Relaxed structures from a DFT study of these cases:
- 1,2,4-triazole adsorbed on bare Cu(111)
- the reaction triazole → C2H2N3* + H* (by N-H scission; triazole = 1,2,4-triazole) on bare Cu(111)
- the reaction triazole → C2H2N3* + H* (by C-H scission; triazole = 1,2,4-triazole) on bare Cu(111)
- the reaction triazole → C2H3N3* (with its ring open; triazole = 1,2,4-triazole) on bare Cu(111)

They can include metastable forms and reference structures, such as a clean host or a free molecule. Learned potentials proposed many of the starting structures, and made any amorphous part.

A slab (C2Cu64H3N3), relaxed in r2SCAN+rVV10 with the first 32 atoms held:
72
Lattice="10.07 0 0 -5.035 8.7209 0 0 0 25" pbc="T T F"
Cu 0 1.454 6
Cu 2.518 1.454 6
Cu 5.035 1.454 6
Cu 7.552 1.454 6
Cu -1.259 3.634 6
Cu 1.259 3.634 6
Cu 3.776 3.634 6
Cu 6.294 3.634 6
Cu -2.518 5.814 6
Cu 0 5.814 6
Cu 2.518 5.814 6
Cu 5.035 5.814 6
Cu -3.776 7.994 6
Cu -1.259 7.994 6
Cu 1.259 7.994 6
Cu 3.776 7.994 6
Cu 1.259 0.727 8.056
Cu 3.776 0.727 8.056
Cu 6.294 0.727 8.056
Cu 8.811 0.727 8.056
Cu 0 2.907 8.056
Cu 2.518 2.907 8.056
Cu 5.035 2.907 8.056
Cu 7.552 2.907 8.056
Cu -1.259 5.087 8.056
Cu 1.259 5.087 8.056
Cu 3.776 5.087 8.056
Cu 6.294 5.087 8.056
Cu -2.518 7.267 8.056
Cu 0 7.267 8.056
Cu 2.518 7.267 8.056
Cu 5.035 7.267 8.056
Cu 2.508 0.003 10.095
Cu 5.026 0.005 10.096
Cu 7.548 0.005 10.091
Cu 10.062 0.004 10.097
Cu 1.249 2.184 10.095
Cu 3.768 2.185 10.1
Cu 6.286 2.184 10.1
Cu 8.805 2.18 10.089
Cu -0.007 4.384 10.132
Cu 2.51 4.364 10.097
Cu 5.027 4.365 10.1
Cu 7.544 4.364 10.09
Cu -1.25 6.536 10.132
Cu 1.234 6.535 10.133
Cu 3.77 6.548 10.091
Cu 6.283 6.549 10.09
Cu -0.011 1.457 12.135
Cu 2.506 1.458 12.142
Cu 5.026 1.464 12.14
Cu 7.544 1.458 12.143
Cu -1.288 3.615 12.104
Cu 1.265 3.619 12.122
Cu 3.771 3.637 12.141
Cu 6.28 3.637 12.14
Cu -2.559 5.815 12.105
Cu 2.537 5.817 12.113
Cu 5.025 5.821 12.143
Cu -3.789 8 12.136
Cu -1.278 8.024 12.122
Cu 1.261 8.026 12.112
Cu 3.768 8.001 12.135
Cu -0.008 5.821 12.297
N -0.035 5.799 14.331
H -1.844 4.73 14.778
H 1.754 6.853 14.889
C -0.958 5.252 15.11
C 0.866 6.329 15.208
N -0.609 5.454 16.382
N 0.553 6.14 16.471
H -1.091 5.168 17.219

A slab (C2Cu64H3N3), relaxed in r2SCAN+rVV10 with the first 32 atoms held:
72
Lattice="10.07 0 0 -5.035 8.7209 0 0 0 25" pbc="T T F"
Cu 0 1.454 6
Cu 2.518 1.454 6
Cu 5.035 1.454 6
Cu 7.552 1.454 6
Cu -1.259 3.634 6
Cu 1.259 3.634 6
Cu 3.776 3.634 6
Cu 6.294 3.634 6
Cu -2.518 5.814 6
Cu 0 5.814 6
Cu 2.518 5.814 6
Cu 5.035 5.814 6
Cu -3.776 7.994 6
Cu -1.259 7.994 6
Cu 1.259 7.994 6
Cu 3.776 7.994 6
Cu 1.259 0.727 8.056
Cu 3.776 0.727 8.056
Cu 6.294 0.727 8.056
Cu 8.811 0.727 8.056
Cu 0 2.907 8.056
Cu 2.518 2.907 8.056
Cu 5.035 2.907 8.056
Cu 7.552 2.907 8.056
Cu -1.259 5.087 8.056
Cu 1.259 5.087 8.056
Cu 3.776 5.087 8.056
Cu 6.294 5.087 8.056
Cu -2.518 7.267 8.056
Cu 0 7.267 8.056
Cu 2.518 7.267 8.056
Cu 5.035 7.267 8.056
Cu 2.509 0.004 10.1
Cu 5.028 0.004 10.1
Cu 7.546 0 10.089
Cu 10.061 0.003 10.094
Cu -1.266 2.204 10.132
Cu 1.251 2.184 10.098
Cu 3.768 2.185 10.101
Cu 6.284 2.185 10.094
Cu -2.509 4.355 10.135
Cu -0.024 4.354 10.129
Cu 2.51 4.367 10.094
Cu 5.027 4.367 10.095
Cu -1.269 6.546 10.09
Cu 1.257 6.547 10.086
Cu 3.769 6.545 10.098
Cu 6.283 6.544 10.094
Cu 0.004 1.437 12.12
Cu 7.523 1.434 12.104
Cu 2.511 1.457 12.141
Cu 5.02 1.456 12.141
Cu 1.274 3.638 12.12
Cu 3.765 3.641 12.142
Cu 6.257 3.633 12.121
Cu -2.535 5.846 12.117
Cu 2.509 5.822 12.136
Cu 5.023 5.82 12.136
Cu 0.003 5.851 12.094
Cu -3.787 7.999 12.142
Cu -1.268 8.004 12.141
Cu 1.25 7.999 12.143
Cu 3.765 7.997 12.136
Cu -1.27 3.637 12.298
N -1.245 3.661 14.332
H -0.368 5.568 14.785
H 7.956 1.773 14.887
C -0.797 4.633 15.114
C 8.387 2.709 15.207
N -0.966 4.264 16.385
N -1.53 3.038 16.471
H -0.731 4.771 17.222

A slab (C2Cu64H3N3), relaxed in r2SCAN+rVV10 with the first 32 atoms held:
72
Lattice="10.07 0 0 -5.035 8.7209 0 0 0 25" pbc="T T F"
Cu 0 1.454 6
Cu 2.518 1.454 6
Cu 5.035 1.454 6
Cu 7.552 1.454 6
Cu -1.259 3.634 6
Cu 1.259 3.634 6
Cu 3.776 3.634 6
Cu 6.294 3.634 6
Cu -2.518 5.814 6
Cu 0 5.814 6
Cu 2.518 5.814 6
Cu 5.035 5.814 6
Cu -3.776 7.994 6
Cu -1.259 7.994 6
Cu 1.259 7.994 6
Cu 3.776 7.994 6
Cu 1.259 0.727 8.056
Cu 3.776 0.727 8.056
Cu 6.294 0.727 8.056
Cu 8.811 0.727 8.056
Cu 0 2.907 8.056
Cu 2.518 2.907 8.056
Cu 5.035 2.907 8.056
Cu 7.552 2.907 8.056
Cu -1.259 5.087 8.056
Cu 1.259 5.087 8.056
Cu 3.776 5.087 8.056
Cu 6.294 5.087 8.056
Cu -2.518 7.267 8.056
Cu 0 7.267 8.056
Cu 2.518 7.267 8.056
Cu 5.035 7.267 8.056
Cu 2.508 0.003 10.094
Cu 5.027 0.004 10.1
Cu 7.545 0.004 10.101
Cu 10.064 0.003 10.095
Cu 1.251 2.204 10.135
Cu 3.769 2.183 10.093
Cu 6.286 2.185 10.1
Cu 8.803 2.182 10.092
Cu 0.009 4.356 10.129
Cu 2.493 4.356 10.132
Cu 5.03 4.369 10.09
Cu 7.541 4.369 10.087
Cu -1.27 6.546 10.091
Cu 1.252 6.545 10.096
Cu 3.771 6.545 10.095
Cu 6.286 6.546 10.098
Cu -0.026 1.441 12.121
Cu 2.526 1.439 12.118
Cu 5.03 1.457 12.141
Cu 7.538 1.457 12.14
Cu -1.302 3.634 12.098
Cu 3.798 3.635 12.106
Cu 6.284 3.641 12.143
Cu -2.529 5.819 12.136
Cu -0.022 5.846 12.111
Cu 2.518 5.842 12.121
Cu 5.029 5.82 12.136
Cu -3.785 7.998 12.136
Cu -1.27 7.998 12.143
Cu 1.249 8.004 12.141
Cu 3.768 7.999 12.142
Cu 1.25 3.639 12.297
N 1.217 3.679 14.331
H -0.807 4.246 14.772
H 3.225 3.155 14.896
C 0.187 3.987 15.107
C 2.232 3.437 15.211
N 0.584 3.926 16.379
N 1.887 3.577 16.471
H 0.049 4.104 17.212

A slab (C2Cu64H3N3), relaxed in r2SCAN+rVV10 with the first 32 atoms held:
72
Lattice="10.07 0 0 -5.035 8.7209 0 0 0 25" pbc="T T F"
Cu 0 1.454 6
Cu 2.518 1.454 6
Cu 5.035 1.454 6
Cu 7.552 1.454 6
Cu -1.259 3.634 6
Cu 1.259 3.634 6
Cu 3.776 3.634 6
Cu 6.294 3.634 6
Cu -2.518 5.814 6
Cu 0 5.814 6
Cu 2.518 5.814 6
Cu 5.035 5.814 6
Cu -3.776 7.994 6
Cu -1.259 7.994 6
Cu 1.259 7.994 6
Cu 3.776 7.994 6
Cu 1.259 0.727 8.056
Cu 3.776 0.727 8.056
Cu 6.294 0.727 8.056
Cu 8.811 0.727 8.056
Cu 0 2.907 8.056
Cu 2.518 2.907 8.056
Cu 5.035 2.907 8.056
Cu 7.552 2.907 8.056
Cu -1.259 5.087 8.056
Cu 1.259 5.087 8.056
Cu 3.776 5.087 8.056
Cu 6.294 5.087 8.056
Cu -2.518 7.267 8.056
Cu 0 7.267 8.056
Cu 2.518 7.267 8.056
Cu 5.035 7.267 8.056
Cu 7.548 0.009 10.087
Cu 10.06 0.007 10.092
Cu 1.248 2.185 10.093
Cu 3.768 2.185 10.098
Cu 6.287 2.184 10.096
Cu 8.803 2.185 10.097
Cu -0.01 4.36 10.089
Cu 2.509 4.366 10.101
Cu 5.027 4.365 10.101
Cu 7.546 4.363 10.095
Cu 1.252 6.544 10.087
Cu 3.767 6.546 10.101
Cu 6.285 6.545 10.097
Cu -1.267 6.563 10.13
Cu -2.509 8.716 10.134
Cu -0.025 8.717 10.13
Cu -0.012 1.46 12.136
Cu 2.495 1.484 12.119
Cu 5.034 1.48 12.123
Cu 7.545 1.459 12.134
Cu -1.267 3.638 12.134
Cu 1.248 3.638 12.144
Cu 3.765 3.645 12.139
Cu 6.285 3.638 12.142
Cu -2.543 5.8 12.12
Cu 0.013 5.796 12.103
Cu 2.508 5.82 12.148
Cu 5.018 5.817 12.139
Cu -3.816 7.997 12.115
Cu 1.282 7.993 12.101
Cu 3.765 8.001 12.144
Cu -1.272 8.001 12.29
N -1.243 7.949 14.313
H 0.576 7.033 14.512
H 2.002 0.084 15.01
N -0.223 7.413 15.017
C -2.097 8.329 15.259
C -0.5 7.49 16.324
N -1.676 8.064 16.51
H 0.167 7.125 17.088

A slab (C2Cu64H3N3), relaxed in r2SCAN+rVV10 with the first 32 atoms held:
72
Lattice="10.07 0 0 -5.035 8.7209 0 0 0 25" pbc="T T F"
Cu 0 1.454 6
Cu 2.518 1.454 6
Cu 5.035 1.454 6
Cu 7.552 1.454 6
Cu -1.259 3.634 6
Cu 1.259 3.634 6
Cu 3.776 3.634 6
Cu 6.294 3.634 6
Cu -2.518 5.814 6
Cu 0 5.814 6
Cu 2.518 5.814 6
Cu 5.035 5.814 6
Cu -3.776 7.994 6
Cu -1.259 7.994 6
Cu 1.259 7.994 6
Cu 3.776 7.994 6
Cu 1.259 0.727 8.056
Cu 3.776 0.727 8.056
Cu 6.294 0.727 8.056
Cu 8.811 0.727 8.056
Cu 0 2.907 8.056
Cu 2.518 2.907 8.056
Cu 5.035 2.907 8.056
Cu 7.552 2.907 8.056
Cu -1.259 5.087 8.056
Cu 1.259 5.087 8.056
Cu 3.776 5.087 8.056
Cu 6.294 5.087 8.056
Cu -2.518 7.267 8.056
Cu 0 7.267 8.056
Cu 2.518 7.267 8.056
Cu 5.035 7.267 8.056
Cu 2.507 0.008 10.089
Cu 10.064 0.008 10.092
Cu 1.25 2.185 10.097
Cu 3.764 2.186 10.089
Cu 6.288 2.186 10.095
Cu 8.805 2.184 10.095
Cu -0.006 4.363 10.095
Cu 2.508 4.362 10.092
Cu 5.027 4.365 10.1
Cu 7.545 4.365 10.1
Cu -1.266 6.543 10.095
Cu 3.769 6.545 10.093
Cu 6.286 6.546 10.1
Cu 1.251 6.564 10.133
Cu 0.009 8.716 10.13
Cu 2.492 8.716 10.134
Cu -0.007 1.46 12.136
Cu 2.507 1.46 12.136
Cu 5.013 1.488 12.105
Cu 7.552 1.482 12.122
Cu -1.268 3.639 12.142
Cu 1.25 3.637 12.135
Cu 3.765 3.638 12.143
Cu 6.284 3.645 12.14
Cu -2.532 5.818 12.14
Cu -0.025 5.8 12.121
Cu 2.527 5.796 12.111
Cu 5.03 5.817 12.141
Cu -3.785 8.002 12.143
Cu -1.3 7.997 12.106
Cu 3.796 7.996 12.114
Cu 1.25 8 12.297
N 1.205 8.016 14.33
H 4.465 0.423 14.766
H 2.945 6.887 14.899
C 0.29 8.584 15.104
C 2.071 7.438 15.212
N 0.609 8.347 16.377
N 1.743 7.617 16.473
H 0.124 8.636 17.211

A slab (C2Cu64H3N3), relaxed in r2SCAN+rVV10 with the first 32 atoms held:
72
Lattice="10.07 0 0 -5.035 8.7209 0 0 0 25" pbc="T T F"
Cu 0 1.454 6
Cu 2.518 1.454 6
Cu 5.035 1.454 6
Cu 7.552 1.454 6
Cu -1.259 3.634 6
Cu 1.259 3.634 6
Cu 3.776 3.634 6
Cu 6.294 3.634 6
Cu -2.518 5.814 6
Cu 0 5.814 6
Cu 2.518 5.814 6
Cu 5.035 5.814 6
Cu -3.776 7.994 6
Cu -1.259 7.994 6
Cu 1.259 7.994 6
Cu 3.776 7.994 6
Cu 1.259 0.727 8.056
Cu 3.776 0.727 8.056
Cu 6.294 0.727 8.056
Cu 8.811 0.727 8.056
Cu 0 2.907 8.056
Cu 2.518 2.907 8.056
Cu 5.035 2.907 8.056
Cu 7.552 2.907 8.056
Cu -1.259 5.087 8.056
Cu 1.259 5.087 8.056
Cu 3.776 5.087 8.056
Cu 6.294 5.087 8.056
Cu -2.518 7.267 8.056
Cu 0 7.267 8.056
Cu 2.518 7.267 8.056
Cu 5.035 7.267 8.056
Cu 2.508 0.004 10.095
Cu 5.027 0.004 10.1
Cu 7.545 0.005 10.102
Cu 1.252 2.203 10.129
Cu 3.769 2.184 10.098
Cu 6.287 2.185 10.101
Cu 8.802 2.184 10.087
Cu 0.009 4.357 10.132
Cu 2.493 4.356 10.133
Cu 5.029 4.367 10.093
Cu 7.542 4.369 10.089
Cu -1.268 6.544 10.096
Cu 1.25 6.546 10.098
Cu 3.771 6.546 10.093
Cu 6.286 6.545 10.097
Cu 5.029 8.72 10.087
Cu -0.032 1.434 12.099
Cu 2.522 1.44 12.122
Cu 5.031 1.457 12.14
Cu 7.542 1.459 12.147
Cu -1.301 3.631 12.104
Cu 3.795 3.638 12.115
Cu 6.284 3.641 12.142
Cu -2.529 5.819 12.134
Cu -0.019 5.843 12.124
Cu 2.52 5.846 12.116
Cu 5.028 5.821 12.135
Cu -3.787 7.998 12.134
Cu -1.27 8 12.141
Cu 1.25 8.006 12.14
Cu 3.768 7.999 12.144
Cu 1.252 3.642 12.291
N 1.222 3.603 14.314
H -0.51 2.532 14.517
N 0.248 2.989 15.021
H 2.923 4.627 15.009
C 2.03 4.075 15.259
C 0.506 3.114 16.328
N 1.625 3.795 16.512
H -0.131 2.703 17.094

A slab (C2Cu64H3N3), relaxed in r2SCAN+rVV10 with the first 32 atoms held:
72
Lattice="10.07 0 0 -5.035 8.7209 0 0 0 25" pbc="T T F"
Cu 0 1.454 6
Cu 2.518 1.454 6
Cu 5.035 1.454 6
Cu 7.552 1.454 6
Cu -1.259 3.634 6
Cu 1.259 3.634 6
Cu 3.776 3.634 6
Cu 6.294 3.634 6
Cu -2.518 5.814 6
Cu 0 5.814 6
Cu 2.518 5.814 6
Cu 5.035 5.814 6
Cu -3.776 7.994 6
Cu -1.259 7.994 6
Cu 1.259 7.994 6
Cu 3.776 7.994 6
Cu 1.259 0.727 8.056
Cu 3.776 0.727 8.056
Cu 6.294 0.727 8.056
Cu 8.811 0.727 8.056
Cu 0 2.907 8.056
Cu 2.518 2.907 8.056
Cu 5.035 2.907 8.056
Cu 7.552 2.907 8.056
Cu -1.259 5.087 8.056
Cu 1.259 5.087 8.056
Cu 3.776 5.087 8.056
Cu 6.294 5.087 8.056
Cu -2.518 7.267 8.056
Cu 0 7.267 8.056
Cu 2.518 7.267 8.056
Cu 5.035 7.267 8.056
Cu 2.517 0.005 10.09
Cu 5.044 0.012 10.145
Cu 7.537 0.007 10.124
Cu 10.06 0.015 10.1
Cu 1.238 2.183 10.097
Cu 3.786 2.174 10.116
Cu 6.285 2.173 10.126
Cu 8.797 2.179 10.066
Cu -2.515 4.355 10.102
Cu -0.015 4.354 10.098
Cu 2.502 4.359 10.076
Cu 5.026 4.362 10.089
Cu -1.261 6.548 10.091
Cu 3.765 6.543 10.088
Cu 6.286 6.543 10.088
Cu 1.253 6.564 10.117
Cu 2.472 1.459 12.11
Cu 7.578 1.476 12.147
Cu 1.26 3.644 12.12
Cu 3.747 3.667 12.116
Cu 6.271 3.686 12.106
Cu -2.524 5.818 12.124
Cu -0.026 5.786 12.111
Cu 2.524 5.786 12.118
Cu 5.032 5.821 12.128
Cu -3.783 8 12.124
Cu -1.298 7.981 12.107
Cu 3.803 7.962 12.107
Cu -0.016 1.46 12.177
Cu 4.971 1.529 12.218
Cu -1.27 3.629 12.178
Cu 1.286 7.916 12.218
H 8.808 2.182 13.136
N 5.509 1.078 14.039
N 1.165 8.609 14.038
C 5.513 1.494 15.306
C 1.531 8.404 15.304
H 5.039 2.414 15.611
H 2.095 7.535 15.605
N 6.156 0.654 16.125

A slab (C2Cu64H3N3), relaxed in r2SCAN+rVV10 with the first 32 atoms held:
72
Lattice="10.07 0 0 -5.035 8.7209 0 0 0 25" pbc="T T F"
Cu 0 1.454 6
Cu 2.518 1.454 6
Cu 5.035 1.454 6
Cu 7.552 1.454 6
Cu -1.259 3.634 6
Cu 1.259 3.634 6
Cu 3.776 3.634 6
Cu 6.294 3.634 6
Cu -2.518 5.814 6
Cu 0 5.814 6
Cu 2.518 5.814 6
Cu 5.035 5.814 6
Cu -3.776 7.994 6
Cu -1.259 7.994 6
Cu 1.259 7.994 6
Cu 3.776 7.994 6
Cu 1.259 0.727 8.056
Cu 3.776 0.727 8.056
Cu 6.294 0.727 8.056
Cu 8.811 0.727 8.056
Cu 0 2.907 8.056
Cu 2.518 2.907 8.056
Cu 5.035 2.907 8.056
Cu 7.552 2.907 8.056
Cu -1.259 5.087 8.056
Cu 1.259 5.087 8.056
Cu 3.776 5.087 8.056
Cu 6.294 5.087 8.056
Cu -2.518 7.267 8.056
Cu 0 7.267 8.056
Cu 2.518 7.267 8.056
Cu 5.035 7.267 8.056
Cu 7.55 0.001 10.09
Cu -1.261 2.184 10.089
Cu 1.251 2.2 10.116
Cu 3.765 2.188 10.095
Cu 6.286 2.187 10.092
Cu -2.521 4.375 10.105
Cu 0.006 4.376 10.144
Cu 2.492 4.371 10.143
Cu 5.022 4.366 10.093
Cu -3.767 6.539 10.101
Cu -1.246 6.535 10.089
Cu 1.245 6.545 10.102
Cu 3.754 6.536 10.113
Cu -5.033 8.717 10.078
Cu -2.517 8.709 10.097
Cu -0.017 8.72 10.107
Cu -0.03 1.413 12.116
Cu 2.53 1.415 12.112
Cu 5.023 1.468 12.135
Cu 7.537 1.468 12.136
Cu -1.301 3.604 12.108
Cu 3.788 3.633 12.115
Cu 6.282 3.647 12.133
Cu 5.046 5.82 12.117
Cu -3.797 7.996 12.124
Cu 3.785 8.024 12.122
Cu 1.265 8.069 12.108
Cu 1.222 3.504 12.226
Cu -2.509 5.819 12.178
Cu 0.004 5.868 12.216
Cu 2.534 5.906 12.193
Cu -1.269 7.997 12.183
H -1.292 6.559 13.145
C 1.602 5.551 13.862
N 1.196 4.264 14.05
N 1.504 6.121 15.08
H 1.721 7.073 15.326
C 0.879 4.151 15.363
H 0.522 3.245 15.823
N 1.059 5.27 16.034

A slab (C2Cu64H3N3), relaxed in r2SCAN+rVV10 with the first 32 atoms held:
72
Lattice="10.07 0 0 -5.035 8.7209 0 0 0 25" pbc="T T F"
Cu 0 1.454 6
Cu 2.518 1.454 6
Cu 5.035 1.454 6
Cu 7.552 1.454 6
Cu -1.259 3.634 6
Cu 1.259 3.634 6
Cu 3.776 3.634 6
Cu 6.294 3.634 6
Cu -2.518 5.814 6
Cu 0 5.814 6
Cu 2.518 5.814 6
Cu 5.035 5.814 6
Cu -3.776 7.994 6
Cu -1.259 7.994 6
Cu 1.259 7.994 6
Cu 3.776 7.994 6
Cu 1.259 0.727 8.056
Cu 3.776 0.727 8.056
Cu 6.294 0.727 8.056
Cu 8.811 0.727 8.056
Cu 0 2.907 8.056
Cu 2.518 2.907 8.056
Cu 5.035 2.907 8.056
Cu 7.552 2.907 8.056
Cu -1.259 5.087 8.056
Cu 1.259 5.087 8.056
Cu 3.776 5.087 8.056
Cu 6.294 5.087 8.056
Cu -2.518 7.267 8.056
Cu 0 7.267 8.056
Cu 2.518 7.267 8.056
Cu 5.035 7.267 8.056
Cu 2.524 0.006 10.081
Cu 7.548 0.022 10.122
Cu 10.056 0.004 10.074
Cu 1.255 2.19 10.092
Cu 3.778 2.188 10.092
Cu 6.298 2.181 10.095
Cu 8.798 2.19 10.096
Cu -2.527 4.377 10.133
Cu -0.017 4.358 10.115
Cu 2.51 4.371 10.082
Cu 5.037 4.365 10.118
Cu -1.291 6.527 10.145
Cu 1.255 6.542 10.085
Cu 3.787 6.533 10.111
Cu 6.296 6.529 10.124
Cu 0.002 8.717 10.09
Cu 4.994 1.429 12.11
Cu 0.024 1.451 12.109
Cu 2.513 1.47 12.138
Cu 1.266 3.648 12.125
Cu 3.726 3.635 12.119
Cu 6.18 3.627 12.135
Cu 0.017 5.832 12.134
Cu 2.513 5.821 12.136
Cu -1.254 8.015 12.128
Cu 1.255 7.985 12.127
Cu 3.784 7.985 12.121
Cu -3.782 8.068 12.057
Cu 7.579 1.384 12.224
Cu -1.201 3.656 12.167
Cu 5.012 5.821 12.204
Cu -2.512 5.862 12.298
N 7.47 2.945 13.359
N 6.516 5.929 13.989
H 6.113 6.84 14.204
C 7.702 3.223 14.628
H 8.478 2.655 15.149
C 6.386 5.156 15.081
N 7.021 4.06 15.4
H 5.717 5.535 15.856
